Relaxed structures: Pm-3m NiAl(111) on P63/mmc InSe(0001)

1 cell of NiAl(111) on 1 of InSe(0001), with [1-10] along [11-20]; the film is strained by −0.4% and −0.4% in the plane and +0.4% along its normal. The learned potential PET-MAD placed the film on the substrate, for up to three pairs of terminations. DFT then relaxed up to 6 Å on each side of the interface, with the rest of the substrate held and the rest of the film rigid, and the same atoms of each slab alone.

The interface (7 Al, 6 In, 7 Ni and 6 Se atoms), relaxed in r2SCAN+rVV10:
26
Lattice="4.0256 0 0 -2.0128 3.4863 0 0 0 50.4" pbc="T T F"
Se 0.006 2.33 7.675
In 2.019 1.17 8.944
In 2.013 1.162 11.742
Se 0 2.324 13.01
Se 2.013 1.162 16.139
In 0 2.324 17.406
In 0 2.324 20.198
Se 2.013 1.162 21.465
Se 0 2.324 24.594
In 2.013 1.162 25.852
In 2.036 1.146 28.65
Se 0.023 2.307 29.966
Ni 0.023 2.306 32.247
Al -1.99 3.469 32.848
Ni 2.037 1.144 33.709
Al 0.021 2.308 34.575
Ni -1.994 3.471 35.377
Al 2.033 1.146 36.196
Ni 0.021 2.308 37.024
Al -1.993 3.47 37.852
Ni 2.033 1.146 38.69
Al 0.021 2.308 39.505
Ni -1.994 3.47 40.304
Al 2.031 1.146 41.234
Ni 0.02 2.309 41.93
Al -1.995 3.47 42.745

The strained slab of Pm-3m NiAl(111) alone (7 Al and 7 Ni atoms), relaxed in r2SCAN+rVV10:
14
Lattice="4.0256 0 0 -2.0128 3.4863 0 0 0 24" pbc="T T F"
Ni 0.025 2.305 6.794
Al -1.988 3.468 7.304
Ni 2.038 1.143 8.134
Al 0.022 2.307 9.057
Ni -1.992 3.469 9.829
Al 2.036 1.144 10.654
Ni 0.024 2.306 11.488
Al -1.989 3.468 12.309
Ni 2.038 1.144 13.147
Al 0.025 2.306 13.962
Ni -1.99 3.467 14.761
Al 2.036 1.143 15.692
Ni 0.025 2.306 16.387
Al -1.99 3.468 17.202

The interface (7 Al, 6 In, 7 Ni and 6 Se atoms), relaxed in r2SCAN+rVV10:
26
Lattice="4.0256 0 0 -2.0128 3.4863 0 0 0 48" pbc="T T F"
Se 0.006 2.33 6.729
In 2.019 1.17 7.998
In 2.013 1.162 10.796
Se 0 2.324 12.063
Se 2.013 1.162 15.192
In 0 2.324 16.46
In 0 2.324 19.251
Se 2.013 1.162 20.519
Se 0 2.324 23.648
In 2.011 1.161 24.962
In -1.975 3.449 27.125
Se 2.363 1.226 29.306
Al -0.076 2.558 30.788
Ni 1.865 1.415 31.686
Al -0.098 0.233 32.489
Ni -0.098 2.555 33.181
Al 1.913 1.395 34.123
Ni -0.108 0.237 34.947
Al -0.107 2.56 35.745
Ni 1.907 1.396 36.584
Al -0.106 0.232 37.435
Ni -0.106 2.555 38.231
Al 1.907 1.394 39.026
Ni -0.105 0.233 39.931
Al -0.106 2.557 40.771
Ni 1.909 1.395 41.288

The strained slab of Pm-3m NiAl(111) alone (7 Al and 7 Ni atoms), relaxed in r2SCAN+rVV10:
14
Lattice="4.0256 0 0 -2.0128 3.4863 0 0 0 24" pbc="T T F"
Al -0.094 2.553 6.785
Ni 1.917 1.392 7.632
Al -0.095 0.229 8.288
Ni -0.093 2.552 9.209
Al 1.918 1.391 10.037
Ni -0.097 0.231 10.832
Al -0.098 2.556 11.681
Ni 1.916 1.394 12.498
Al -0.097 0.23 13.349
Ni -0.097 2.552 14.145
Al 1.916 1.391 14.939
Ni -0.096 0.231 15.845
Al -0.096 2.554 16.684
Ni 1.918 1.393 17.202
